Relaxed point defects in V2O5 (Pnma)

Each is one defect in a periodic cell, named by the atoms that it adds and removes. Nearby atoms may have rearranged, and its site needn't be the most stable one. Unless it was free, the lattice is the bulk crystal's, which may come from another functional.

One O vacancy (O59V24, charge +2), loosely relaxed in r2SCAN+rVV10:
83
Lattice="0 0 9.8492 9.8969 0 0 0 10.666 0" pbc="T T T"
V 3.662 4.457 0.196
V 3.662 7.982 0.202
O 4.209 2.61 0.358
O 0.602 2.654 0.414
O 0.627 6.221 0.441
O 4.189 6.221 0.408
O 0.605 9.79 0.414
O 4.206 9.834 0.362
V 4.09 0.887 0.869
V 0.584 0.888 0.987
O 7.063 2.685 1.042
O 7.064 9.759 1.041
O 2.409 0.892 1.15
V 0.67 4.446 1.053
O 7.011 6.221 1.148
V 0.67 7.997 1.054
O 2.392 4.386 1.456
O 2.392 8.055 1.462
O 4.818 0.889 2.476
O 9.859 0.889 2.454
O 4.892 4.367 2.454
O 9.816 4.432 2.46
O 9.813 8.011 2.459
O 4.891 8.073 2.452
O 7.338 0.888 3.516
O 7.361 4.404 3.476
O 7.36 8.039 3.475
O 2.147 6.22 3.747
O 2.164 2.629 3.787
O 2.163 9.814 3.785
V 5.688 0.888 3.943
V 5.647 4.438 3.861
V 5.647 8.003 3.859
O 5.562 6.221 4.435
O 5.609 2.632 4.53
O 9.217 2.656 4.544
O 9.211 6.221 4.522
O 5.608 9.81 4.527
O 9.217 9.786 4.544
V 8.664 4.447 4.725
V 8.664 7.995 4.724
V 8.71 0.888 4.788
V 1.272 2.671 5.108
V 1.268 6.221 5.075
V 1.271 9.771 5.106
O 0.706 0.888 5.321
O 0.727 4.438 5.277
O 0.728 8.004 5.275
O 4.4 0.888 5.43
O 4.348 4.429 5.374
O 4.348 8.014 5.373
V 4.27 2.678 6.032
V 4.265 6.221 5.976
V 4.269 9.764 6.031
O 7.798 0.888 6.093
O 7.802 4.457 6.063
O 7.802 7.985 6.062
O 2.546 6.222 6.346
O 2.551 2.62 6.392
O 2.551 9.822 6.389
O 0.084 2.671 7.373
O 0.045 6.221 7.369
O 4.999 6.222 7.395
O 0.083 9.772 7.373
O 4.995 2.677 7.462
O 4.994 9.766 7.461
O 7.476 2.674 8.314
O 7.476 9.765 8.313
O 7.464 6.225 8.417
O 2.786 4.459 8.717
O 2.784 7.984 8.724
V 9.193 2.687 8.76
V 9.199 6.222 8.78
V 9.194 9.756 8.76
O 9.188 0.888 9.393
O 9.246 4.444 9.399
O 9.248 8 9.399
O 5.615 0.888 9.509
V 6.199 2.703 9.55
O 5.586 4.446 9.462
O 5.584 7.999 9.465
V 6.2 9.741 9.549
V 6.168 6.222 9.648

One V vacancy (O60V23, charge -5), loosely relaxed in r2SCAN+rVV10:
83
Lattice="0 0 9.8492 9.8969 0 0 0 10.666 0" pbc="T T T"
V 3.694 4.427 0.159
V 3.717 8.029 0.198
V 3.602 0.909 0.278
O 4.301 2.714 0.371
O 0.586 2.753 0.366
O 0.658 6.199 0.407
O 4.253 6.216 0.365
O 0.664 9.667 0.362
O 4.277 9.763 0.399
O 7.149 2.836 1.02
V 0.65 4.383 1.025
V 0.674 8.011 1.033
O 7.068 6.182 1.176
O 6.991 9.801 1.335
O 2.452 0.938 1.413
O 2.411 4.466 1.393
O 2.425 7.929 1.423
O 4.893 7.881 2.426
O 9.821 4.393 2.478
O 9.826 8.015 2.467
O 4.999 0.931 2.567
O 4.849 4.476 2.553
O 9.332 0.422 2.759
O 7.348 1.718 3.195
O 7.351 4.485 3.464
O 7.345 8 3.56
V 5.936 1.051 3.897
O 2.124 2.613 3.865
V 5.641 4.497 3.941
O 2.251 6.206 3.864
V 5.589 8.03 3.862
O 2.09 9.766 3.867
V 8.776 0.863 4.202
O 5.384 9.743 4.328
O 9.28 6.2 4.492
O 9.229 2.683 4.597
O 5.595 2.782 4.631
O 5.601 6.243 4.571
V 8.684 4.445 4.665
O 9.274 9.644 4.747
V 8.665 7.958 4.773
O 7.307 0.361 5.096
V 1.291 6.191 5.147
V 1.23 2.628 5.19
V 1.234 9.749 5.217
O 0.629 0.871 5.317
O 0.735 4.433 5.304
O 4.232 7.987 5.333
O 4.373 0.939 5.444
O 4.273 4.481 5.424
O 0.773 7.924 5.373
V 4.277 9.828 5.932
V 4.259 2.67 6.047
O 7.804 4.512 6.002
V 4.228 6.255 6.014
O 7.803 7.843 6.117
O 2.537 2.668 6.429
O 2.581 9.791 6.425
O 2.521 6.194 6.46
O 5.131 9.727 7.281
O 0.135 2.759 7.393
O 0.041 6.191 7.401
O 5.005 6.302 7.409
O 0.156 9.669 7.428
O 5.028 2.694 7.452
O 7.501 2.798 8.333
O 7.442 6.233 8.417
O 7.524 9.631 8.592
O 2.843 0.896 8.686
O 2.837 4.431 8.654
O 2.875 8.022 8.684
V 9.264 2.629 8.811
V 9.181 6.214 8.826
V 9.336 9.818 8.872
O 9.106 0.894 9.132
O 5.626 4.488 9.41
O 5.779 0.902 9.491
O 9.142 4.493 9.463
O 9.18 7.932 9.478
O 5.658 7.996 9.534
V 6.228 2.692 9.574
V 6.186 6.233 9.686
V 6.234 9.813 9.773

One V vacancy (O60V23, charge -4, atomic moments summing to 0.8 μB), loosely relaxed in r2SCAN+rVV10:
83
Lattice="0 0 9.8492 9.8969 0 0 0 10.666 0" pbc="T T T"
V 3.707 4.431 0.149
V 3.728 8.025 0.2
O 4.252 6.218 0.319
V 3.785 0.913 0.421
O 0.617 2.747 0.369
O 4.345 2.717 0.404
O 0.66 6.206 0.398
O 0.692 9.68 0.367
O 4.323 9.765 0.447
O 7.217 2.851 0.996
V 0.655 4.389 1.018
V 0.674 8.014 1.028
O 7.079 6.196 1.154
O 7.048 9.764 1.321
O 2.424 4.477 1.371
O 2.433 7.932 1.411
O 2.614 0.906 1.678
O 4.894 7.833 2.396
O 4.847 1.002 2.505
O 9.83 4.399 2.468
O 4.846 4.477 2.537
O 9.827 8.024 2.46
O 9.293 0.444 2.751
O 7.263 1.644 3.094
O 7.341 4.496 3.457
O 7.323 7.997 3.569
V 5.877 1.029 3.828
O 2.089 2.654 3.844
V 5.564 8.016 3.84
V 5.632 4.489 3.929
O 2.226 6.202 3.891
O 2.078 9.734 3.883
V 8.755 0.865 4.209
O 5.33 9.745 4.242
O 9.267 6.208 4.502
O 9.186 2.687 4.571
O 5.59 2.762 4.593
O 5.569 6.236 4.562
V 8.662 4.45 4.67
O 9.245 9.658 4.749
V 8.643 7.962 4.782
O 7.242 0.384 5.058
V 1.207 2.632 5.177
V 1.269 6.189 5.177
V 1.217 9.741 5.232
O 0.601 0.874 5.278
O 0.712 4.428 5.328
O 4.229 7.995 5.337
O 4.374 0.934 5.386
O 4.273 4.463 5.434
O 0.758 7.935 5.399
V 4.263 9.83 5.904
V 4.258 2.655 6.025
O 7.783 4.517 6.006
V 4.222 6.25 6.016
O 7.794 7.852 6.131
O 2.531 2.583 6.402
O 2.576 9.879 6.43
O 2.519 6.194 6.477
O 5.119 9.768 7.255
O 5.007 2.63 7.443
O 0.154 2.742 7.394
O 0.051 6.197 7.395
O 5.014 6.297 7.402
O 0.181 9.695 7.428
O 7.514 2.764 8.313
O 7.454 6.233 8.404
O 2.871 4.38 8.634
O 7.539 9.668 8.569
O 2.901 8.077 8.679
V 9.29 2.628 8.813
V 9.191 6.219 8.817
V 9.363 9.827 8.873
O 2.77 0.904 9.013
O 9.133 0.897 9.155
O 5.647 4.479 9.406
O 9.16 4.489 9.449
O 5.756 0.899 9.545
O 9.191 7.947 9.466
O 5.67 8.004 9.514
V 6.276 2.707 9.566
V 6.198 6.234 9.666
V 6.278 9.788 9.767

One interstitial O atom (O61V24, charge -2), loosely relaxed in r2SCAN+rVV10:
85
Lattice="0 0 9.8492 9.8969 0 0 0 10.666 0" pbc="T T T"
V 3.576 0.891 0.05
V 3.647 4.44 0.119
V 3.64 8.002 0.121
O 4.202 2.684 0.287
O 4.186 9.759 0.283
O 4.191 6.219 0.356
O 0.483 2.652 0.505
O 0.606 6.223 0.522
O 0.531 9.79 0.489
O 8.516 0.844 0.945
O 2.257 0.901 1.085
V 0.628 4.41 1.089
V 0.642 8.034 1.089
O 6.952 6.227 1.173
V 0.212 0.884 1.303
O 6.847 2.817 1.271
O 6.819 9.611 1.277
O 2.378 4.399 1.393
O 2.391 8.028 1.41
O 4.858 0.884 2.499
O 9.828 4.417 2.539
O 4.867 4.455 2.476
O 4.872 7.99 2.483
O 9.833 8.042 2.534
O 0.192 0.891 2.941
O 7.384 0.887 3.468
O 7.37 4.446 3.467
O 7.374 8.001 3.47
O 2.247 6.224 3.76
V 5.658 0.888 3.876
V 5.649 4.442 3.866
V 5.653 8.002 3.872
O 2.172 2.553 3.953
O 2.17 9.895 3.951
O 5.595 2.665 4.491
O 5.601 6.222 4.491
O 9.241 6.226 4.512
O 5.598 9.78 4.498
O 9.214 2.677 4.635
O 9.214 9.772 4.643
V 8.675 0.892 4.73
V 8.676 4.456 4.71
V 8.675 7.993 4.716
V 1.3 6.225 5.049
O 0.753 4.468 5.221
O 0.753 7.982 5.224
V 1.256 2.656 5.259
O 4.318 4.441 5.347
V 1.257 9.793 5.259
O 4.305 0.889 5.378
O 4.324 8.003 5.356
O 0.69 0.891 5.563
O 7.732 0.894 6.029
V 4.271 2.665 5.996
O 7.777 4.513 6.029
V 4.254 6.221 5.96
O 7.772 7.933 6.033
V 4.272 9.78 6
O 2.538 6.223 6.357
O 2.576 2.748 6.482
O 2.576 9.698 6.482
O 0.069 3.09 7.302
O 0.063 9.36 7.321
O 5.108 2.673 7.354
O 0.069 6.235 7.439
O 5.008 6.214 7.367
O 5.108 9.779 7.359
O 2.966 0.893 8.416
O 7.47 6.227 8.444
O 7.553 2.649 8.537
O 7.552 9.791 8.549
O 9.738 0.898 8.609
O 2.759 4.482 8.642
V 9.307 2.636 8.708
O 2.733 7.956 8.656
V 9.309 9.82 8.726
V 9.204 6.23 8.851
O 5.591 4.458 9.401
O 5.577 7.983 9.393
O 5.676 0.887 9.535
O 9.243 4.472 9.47
O 9.238 7.982 9.486
V 6.144 6.223 9.644
V 6.161 2.671 9.695
V 6.153 9.77 9.694

One interstitial O atom (O61V24, charge -1, atomic moments summing to 0.9 μB), loosely relaxed in r2SCAN+rVV10:
85
Lattice="0 0 9.8492 9.8969 0 0 0 10.666 0" pbc="T T T"
V 3.618 0.889 0.043
V 3.651 7.997 0.149
V 3.656 4.443 0.15
O 4.204 2.676 0.301
O 4.195 9.765 0.295
O 4.207 6.22 0.365
O 0.569 2.679 0.496
O 0.618 6.224 0.52
O 0.592 9.767 0.486
O 8.599 0.863 0.712
O 2.3 0.892 1.136
V 0.671 4.434 1.112
V 0.675 8.018 1.111
V 0.403 0.891 1.2
O 6.987 6.224 1.166
O 6.871 2.779 1.258
O 6.855 9.654 1.261
O 2.409 4.426 1.447
O 2.414 8.012 1.451
O 4.861 0.887 2.491
O 9.847 4.42 2.546
O 4.881 4.45 2.467
O 4.882 7.994 2.469
O 9.848 8.036 2.543
O 0.131 0.891 2.787
O 7.382 0.889 3.483
O 7.367 4.446 3.48
O 7.368 7.999 3.481
O 2.2 6.223 3.762
V 5.649 0.889 3.877
O 2.122 2.557 3.874
V 5.643 4.444 3.868
V 5.644 8 3.87
O 2.12 9.891 3.874
O 5.589 2.667 4.494
O 5.589 6.222 4.49
O 9.224 6.225 4.528
O 5.59 9.778 4.496
O 9.191 2.667 4.623
O 9.191 9.782 4.626
V 8.66 4.455 4.729
V 8.66 7.994 4.731
V 8.64 0.891 4.777
V 1.276 6.225 5.064
V 1.244 2.655 5.204
O 0.731 4.458 5.246
O 0.731 7.991 5.245
V 1.243 9.794 5.205
O 4.309 4.443 5.348
O 4.307 0.889 5.373
O 4.311 8.001 5.351
O 0.667 0.891 5.501
V 4.269 2.668 5.99
V 4.247 6.221 5.966
V 4.269 9.776 5.991
O 7.703 0.893 6.073
O 7.774 4.503 6.055
O 7.773 7.944 6.056
O 2.559 2.723 6.43
O 2.527 6.223 6.358
O 2.558 9.723 6.429
O 0.055 3 7.326
O 0.052 9.45 7.332
O 5.076 2.677 7.367
O 4.998 6.218 7.376
O 5.076 9.769 7.37
O 0.068 6.228 7.457
O 2.951 0.892 8.443
O 7.476 6.224 8.439
O 7.539 2.671 8.518
O 7.538 9.77 8.523
O 2.742 4.476 8.691
O 2.731 7.961 8.694
O 9.712 0.894 8.777
V 9.28 2.698 8.753
V 9.28 9.754 8.76
V 9.198 6.227 8.861
O 5.597 4.455 9.423
O 5.59 7.985 9.417
O 5.667 0.888 9.508
O 9.243 4.467 9.496
O 9.24 7.984 9.503
V 6.155 2.674 9.693
V 6.154 6.222 9.653
V 6.15 9.765 9.691

One interstitial V atom (O60V25, charge +5), loosely relaxed in r2SCAN+rVV10:
85
Lattice="0 0 9.8492 9.8969 0 0 0 10.666 0" pbc="T T T"
V 3.73 0.89 0.379
O 0.74 2.617 0.386
O 4.306 2.648 0.407
V 3.731 4.467 0.37
O 0.628 6.222 0.442
O 4.373 6.222 0.438
V 3.732 7.977 0.369
O 0.74 9.828 0.385
O 4.304 9.797 0.405
O 7.051 2.239 0.927
O 7.052 10.207 0.928
V 0.904 0.889 1.034
V 0.722 4.45 1.049
V 0.723 7.994 1.048
O 7.146 6.223 1.119
V 7.834 0.89 1.499
O 2.412 4.447 1.563
O 2.413 7.997 1.563
O 2.439 0.889 1.747
O 9.637 0.888 2.268
O 4.912 4.413 2.416
O 9.802 4.382 2.41
O 4.912 8.03 2.415
O 9.802 8.063 2.408
O 4.867 0.889 2.476
O 7.376 0.889 3.359
O 7.354 4.373 3.481
O 7.355 8.071 3.481
O 2.101 2.684 3.769
V 5.641 4.452 3.842
O 2.087 6.223 3.779
V 5.641 7.992 3.841
O 2.101 9.761 3.769
V 5.593 0.89 3.902
O 5.542 2.645 4.495
O 9.197 2.649 4.535
O 5.552 6.222 4.457
O 9.171 6.223 4.549
O 5.543 9.8 4.494
O 9.197 9.796 4.534
V 8.694 0.89 4.771
V 8.632 4.457 4.759
V 8.633 7.988 4.759
V 1.225 2.685 5.091
V 1.245 6.223 5.124
V 1.225 9.761 5.092
O 0.683 0.89 5.322
O 0.687 4.431 5.324
O 0.687 8.014 5.325
O 4.353 0.889 5.438
O 4.331 4.423 5.374
O 4.329 8.022 5.372
O 7.659 0.889 5.983
V 4.252 2.701 6.002
V 4.265 6.223 6.007
V 4.251 9.745 6
O 7.758 4.433 6.088
O 7.759 8.013 6.088
O 2.584 2.648 6.363
O 2.553 6.222 6.372
O 2.585 9.797 6.363
O 0.136 2.524 7.432
O 0.098 6.221 7.352
O 5.012 6.223 7.422
O 0.135 9.922 7.431
O 5.035 2.762 7.486
O 5.036 9.683 7.484
O 7.509 2.633 8.353
O 7.524 6.224 8.373
O 7.508 9.81 8.353
V 9.286 2.67 8.823
V 9.25 6.221 8.754
V 9.285 9.774 8.822
O 2.888 4.469 8.867
O 2.887 7.974 8.867
O 2.566 0.89 9.11
V 5.963 2.692 9.071
V 5.962 9.756 9.07
O 5.463 0.89 9.203
O 9.304 4.405 9.349
O 9.307 8.039 9.347
O 5.766 4.387 9.493
O 5.764 8.06 9.495
O 9.031 0.889 9.619
V 6.27 6.226 9.645

One interstitial V atom (O60V25, charge +4, atomic moments summing to 1 μB), loosely relaxed in r2SCAN+rVV10:
85
Lattice="0 0 9.8492 9.8969 0 0 0 10.666 0" pbc="T T T"
V 3.727 4.464 0.339
V 3.728 7.979 0.337
V 3.719 0.89 0.354
O 0.73 2.616 0.386
O 4.276 2.643 0.421
O 0.622 6.221 0.44
O 0.73 9.828 0.385
O 4.275 9.802 0.419
O 4.333 6.222 0.456
O 7.086 2.259 0.946
O 7.086 10.183 0.946
V 0.905 0.888 1.028
V 0.725 4.449 1.046
V 0.726 7.994 1.045
O 7.136 6.224 1.117
V 7.848 0.888 1.503
O 2.411 4.443 1.552
O 2.413 8.001 1.551
O 2.435 0.889 1.741
O 9.641 0.888 2.274
O 4.91 4.408 2.421
O 9.81 4.382 2.413
O 4.911 8.037 2.421
O 9.811 8.062 2.411
O 4.874 0.89 2.493
O 7.385 0.89 3.36
O 7.363 4.369 3.475
O 7.363 8.077 3.476
O 2.113 2.688 3.781
V 5.646 4.451 3.842
O 2.086 6.223 3.785
V 5.646 7.995 3.842
O 2.114 9.759 3.78
V 5.602 0.89 3.918
O 5.57 6.223 4.446
O 5.559 2.647 4.5
O 9.208 2.649 4.536
O 9.172 6.224 4.548
O 5.559 9.799 4.499
O 9.208 9.798 4.534
V 8.709 0.89 4.765
V 8.638 4.455 4.752
V 8.638 7.991 4.753
V 1.243 2.687 5.109
V 1.245 6.224 5.133
V 1.243 9.761 5.108
O 0.696 0.89 5.322
O 0.687 4.433 5.326
O 0.688 8.014 5.326
O 4.332 4.434 5.358
O 4.332 8.012 5.358
O 4.381 0.891 5.473
O 7.674 0.889 5.976
V 4.263 2.706 6.01
V 4.265 6.222 5.991
V 4.263 9.739 6.009
O 7.76 4.431 6.079
O 7.761 8.015 6.08
O 2.583 2.659 6.377
O 2.549 6.222 6.374
O 2.582 9.787 6.377
O 0.134 2.522 7.43
O 0.081 6.221 7.352
O 5.013 6.222 7.402
O 0.133 9.922 7.429
O 5.042 2.798 7.469
O 5.041 9.648 7.469
O 7.518 2.614 8.336
O 7.517 9.831 8.335
O 7.515 6.222 8.373
V 9.269 2.67 8.816
O 2.865 4.469 8.847
V 9.228 6.221 8.756
O 2.863 7.973 8.847
V 9.268 9.773 8.814
O 2.542 0.889 9.099
V 5.98 2.672 9.114
V 5.979 9.776 9.113
O 5.442 0.891 9.175
O 9.305 8.038 9.349
O 9.303 4.405 9.351
O 5.715 4.412 9.502
O 5.714 8.032 9.501
O 9.037 0.889 9.623
V 6.242 6.224 9.651

O in place of one V atom (O61V23, charge +1, atomic moments summing to 1.7 μB), loosely relaxed in r2SCAN+rVV10:
84
Lattice="0 0 9.8492 9.8969 0 0 0 10.666 0" pbc="T T T"
O 0.738 2.909 0.086
O 0.734 9.515 0.081
V 3.84 0.885 0.233
V 3.706 4.458 0.266
V 3.709 7.984 0.273
O 4.238 2.665 0.446
O 0.561 6.219 0.488
O 4.263 6.221 0.466
O 4.245 9.779 0.467
O 7.082 2.647 1.108
V 0.697 4.463 1.079
O 7.101 6.218 1.137
V 0.699 7.969 1.086
O 7.1 9.799 1.103
O 1.194 0.885 1.407
O 2.397 4.444 1.516
O 2.398 8 1.522
O 2.492 0.901 1.78
O 0.389 0.904 2.336
O 4.897 0.895 2.437
O 9.788 4.26 2.448
O 4.853 4.439 2.47
O 4.854 7.999 2.463
O 9.788 8.168 2.456
O 7.332 4.438 3.447
O 7.331 8.004 3.44
O 7.374 0.893 3.516
O 2.113 2.668 3.825
O 2.125 6.213 3.761
O 2.106 9.791 3.8
V 5.64 0.891 3.865
V 5.621 4.444 3.873
V 5.621 8 3.867
O 5.565 2.662 4.493
O 5.563 6.222 4.495
O 9.197 6.22 4.461
O 5.564 9.783 4.486
O 9.156 9.801 4.545
O 9.155 2.648 4.556
V 8.629 4.449 4.696
V 8.634 7.997 4.684
V 8.596 0.891 4.843
V 1.241 6.222 5.087
V 1.22 9.779 5.133
V 1.224 2.671 5.156
O 0.659 0.891 5.304
O 0.674 4.45 5.286
O 0.677 7.998 5.264
O 4.311 0.889 5.361
O 4.316 4.441 5.391
O 4.314 8.004 5.379
V 4.243 2.664 6
O 7.752 4.49 6.027
V 4.251 6.223 6.003
O 7.759 7.957 6.016
V 4.238 9.778 5.993
O 7.691 0.89 6.154
O 2.52 2.655 6.403
O 2.521 6.229 6.355
O 2.512 9.785 6.383
O 0.003 2.65 7.236
O 9.885 9.782 7.235
O 4.985 2.656 7.417
O 0.072 6.233 7.36
O 4.987 6.228 7.423
O 4.972 9.781 7.413
O 7.451 2.775 8.37
O 7.497 6.228 8.4
O 7.441 9.67 8.361
V 9.207 2.577 8.676
V 9.193 9.859 8.675
O 2.844 4.487 8.777
V 9.207 6.223 8.766
O 2.848 7.968 8.783
O 2.773 0.876 8.909
O 9.178 0.886 9.219
O 5.635 0.887 9.416
O 9.241 4.422 9.376
O 9.232 8.026 9.396
O 5.63 4.459 9.498
O 5.631 7.988 9.507
V 6.212 2.691 9.624
V 6.214 9.755 9.629
V 6.189 6.221 9.68

O in place of one V atom (O61V23, charge +3), loosely relaxed in r2SCAN+rVV10:
84
Lattice="0 0 9.8492 9.8969 0 0 0 10.666 0" pbc="T T T"
O 3.067 0.877 0.123
V 3.758 4.419 0.327
V 3.761 8.028 0.336
O 0.613 2.638 0.443
O 4.29 6.219 0.416
O 4.412 2.741 0.46
O 0.657 6.217 0.474
O 4.428 9.696 0.502
O 0.603 9.797 0.46
V 0.481 0.886 0.976
O 7.107 2.612 1.003
O 7.139 9.807 0.997
V 0.691 4.446 1.084
O 7.109 6.22 1.074
V 0.688 7.984 1.089
O 2.441 0.907 1.315
O 2.388 4.421 1.528
O 2.383 8.025 1.536
O 4.866 0.898 2.533
O 9.839 0.895 2.47
O 4.838 4.437 2.456
O 9.793 4.435 2.475
O 4.826 7.992 2.461
O 9.783 8.004 2.477
O 7.334 4.442 3.421
O 7.33 7.997 3.423
O 7.381 0.891 3.456
O 2.105 2.624 3.801
O 2.152 6.223 3.839
O 2.096 9.836 3.779
V 5.654 0.893 3.906
V 5.625 4.44 3.86
V 5.622 8.003 3.861
O 5.593 2.683 4.521
O 5.559 6.22 4.47
O 9.22 6.225 4.521
O 5.583 9.762 4.511
O 9.193 2.669 4.567
O 9.191 9.782 4.563
V 8.624 0.892 4.737
V 8.649 4.455 4.665
V 8.649 7.996 4.661
V 1.248 9.792 5.132
V 1.25 2.659 5.15
V 1.265 6.226 5.169
O 0.687 0.893 5.32
O 0.711 4.444 5.284
O 0.715 8.007 5.279
O 4.352 4.444 5.422
O 4.352 7.995 5.42
O 4.383 0.891 5.462
V 4.301 2.671 6.04
O 7.763 4.482 5.994
V 4.29 6.219 6.027
O 7.768 7.969 5.993
V 4.298 9.771 6.036
O 7.717 0.891 6.055
O 2.57 2.659 6.393
O 2.572 6.219 6.424
O 2.566 9.793 6.376
O 0.087 2.647 7.34
O 0.142 6.225 7.339
O 5.062 6.217 7.439
O 0.099 9.797 7.354
O 5.022 2.681 7.482
O 5.014 9.755 7.479
O 7.521 2.831 8.286
O 7.568 6.228 8.34
O 7.521 9.605 8.276
V 9.187 2.693 8.734
V 9.187 9.746 8.739
O 2.883 4.346 8.822
V 9.282 6.22 8.752
O 2.882 8.127 8.835
O 2.3 0.848 8.978
O 5.907 0.877 9.231
O 9.124 0.888 9.384
O 9.335 4.448 9.372
O 5.704 4.47 9.416
O 5.69 7.967 9.407
O 9.336 7.989 9.373
V 6.149 2.605 9.552
V 6.243 6.214 9.572
V 6.167 9.81 9.558

O in place of one V atom (O61V23, charge -1), loosely relaxed in r2SCAN+rVV10:
84
Lattice="0 0 9.8492 9.8969 0 0 0 10.666 0" pbc="T T T"
V 3.771 0.889 0.224
O 0.736 2.805 0.227
V 3.685 4.457 0.183
V 3.683 7.987 0.186
O 0.724 9.635 0.242
O 4.215 2.658 0.419
O 0.595 6.219 0.426
O 4.255 6.221 0.381
O 4.21 9.787 0.424
V 0.647 4.419 0.996
V 0.641 8.021 1
O 7.086 6.22 1.143
O 7.037 2.628 1.184
O 7.034 9.816 1.186
O 1.13 0.904 1.393
O 2.402 4.492 1.401
O 2.398 7.938 1.402
O 2.478 0.902 1.748
O 0.379 0.918 2.37
O 9.814 4.286 2.434
O 9.809 8.15 2.439
O 4.902 0.89 2.467
O 4.844 4.447 2.483
O 4.842 7.997 2.484
O 7.341 4.434 3.42
O 7.341 8.01 3.419
O 7.395 0.891 3.54
O 2.154 6.216 3.789
V 5.659 0.89 3.881
O 2.121 2.652 3.891
V 5.634 4.446 3.869
V 5.635 7.999 3.868
O 2.119 9.799 3.879
O 5.583 2.666 4.493
O 5.577 6.222 4.49
O 9.208 6.222 4.456
O 5.585 9.779 4.493
O 9.179 2.643 4.576
O 9.182 9.802 4.572
V 8.649 4.444 4.658
V 8.651 7.999 4.654
V 8.625 0.888 4.861
V 1.243 6.221 5.098
V 1.232 2.673 5.22
V 1.234 9.773 5.21
O 0.689 4.452 5.282
O 0.692 7.993 5.275
O 0.668 0.889 5.387
O 4.324 0.89 5.364
O 4.31 4.44 5.377
O 4.31 8.005 5.374
V 4.261 2.668 6
O 7.751 4.491 5.977
V 4.239 6.223 5.983
O 7.755 7.959 5.976
V 4.263 9.777 5.998
O 7.709 0.886 6.166
O 2.553 2.653 6.445
O 2.516 6.224 6.37
O 2.554 9.79 6.436
O 0.074 2.762 7.3
O 0.078 9.675 7.308
O 5.039 2.662 7.393
O 0.02 6.219 7.381
O 4.983 6.224 7.391
O 5.037 9.782 7.393
O 7.42 6.22 8.385
O 7.498 2.735 8.47
O 7.498 9.708 8.473
O 2.865 4.464 8.662
O 2.866 7.981 8.664
V 9.313 2.624 8.768
V 9.159 6.217 8.799
V 9.314 9.807 8.774
O 2.755 0.888 8.854
O 9.229 0.887 9.135
O 5.612 0.888 9.435
O 9.161 4.471 9.429
O 9.157 7.963 9.432
O 5.632 4.44 9.509
O 5.63 8.004 9.511
V 6.226 2.674 9.66
V 6.188 6.222 9.67
V 6.224 9.769 9.66

O in place of one V atom (O61V23, charge -3), loosely relaxed in r2SCAN+rVV10:
84
Lattice="0 0 9.8492 9.8969 0 0 0 10.666 0" pbc="T T T"
O 0.706 2.835 0.181
V 3.693 4.443 0.176
V 3.693 8 0.171
O 0.708 9.609 0.178
V 3.694 0.889 0.35
O 4.241 2.688 0.425
O 0.604 6.222 0.357
O 4.263 6.222 0.379
O 4.24 9.756 0.419
V 0.626 4.432 0.956
V 0.627 8.013 0.954
O 7.111 6.223 1.13
O 7.045 2.642 1.214
O 7.041 9.799 1.211
O 2.381 4.518 1.368
O 2.382 7.925 1.365
O 1.093 0.89 1.505
O 2.58 0.883 1.782
O 9.791 4.33 2.397
O 9.794 8.115 2.396
O 4.957 0.886 2.455
O 4.838 4.462 2.496
O 4.838 7.985 2.501
O 0.399 0.879 2.575
O 7.337 4.444 3.432
O 7.337 8.002 3.434
O 7.405 0.888 3.543
O 2.169 6.222 3.775
V 5.671 0.886 3.889
O 2.173 2.684 3.893
V 5.63 4.444 3.882
V 5.631 7.996 3.887
O 2.177 9.759 3.897
O 9.212 6.223 4.447
O 5.601 2.666 4.504
O 5.596 6.221 4.52
O 5.601 9.776 4.51
O 9.192 2.656 4.561
O 9.193 9.789 4.562
V 8.653 4.446 4.661
V 8.653 8.001 4.663
V 8.656 0.891 4.837
V 1.245 6.222 5.08
V 1.24 2.675 5.192
V 1.24 9.768 5.193
O 4.298 0.891 5.343
O 0.697 4.458 5.267
O 0.699 7.985 5.269
O 0.693 0.89 5.382
O 4.297 4.441 5.375
O 4.299 8.005 5.382
V 4.254 2.662 5.992
O 7.753 4.484 5.983
V 4.235 6.224 5.984
O 7.754 7.961 5.985
V 4.254 9.788 5.995
O 7.749 0.89 6.152
O 2.548 2.652 6.44
O 2.51 6.219 6.36
O 2.547 9.793 6.442
O 0.07 2.795 7.281
O 0.069 9.65 7.279
O 5.034 2.642 7.385
O 4.967 6.218 7.4
O 9.893 6.221 7.352
O 5.033 9.807 7.389
O 7.384 6.222 8.355
O 7.483 2.737 8.489
O 7.483 9.708 8.486
O 2.897 4.448 8.637
O 2.898 7.993 8.632
V 9.314 2.637 8.753
V 9.123 6.222 8.767
V 9.314 9.808 8.751
O 2.679 0.891 8.972
O 9.209 0.889 9.066
O 9.104 4.498 9.416
O 9.105 7.946 9.415
O 5.613 0.89 9.502
O 5.644 4.446 9.511
O 5.642 7.997 9.507
V 6.222 2.661 9.692
V 6.186 6.222 9.672
V 6.22 9.783 9.687
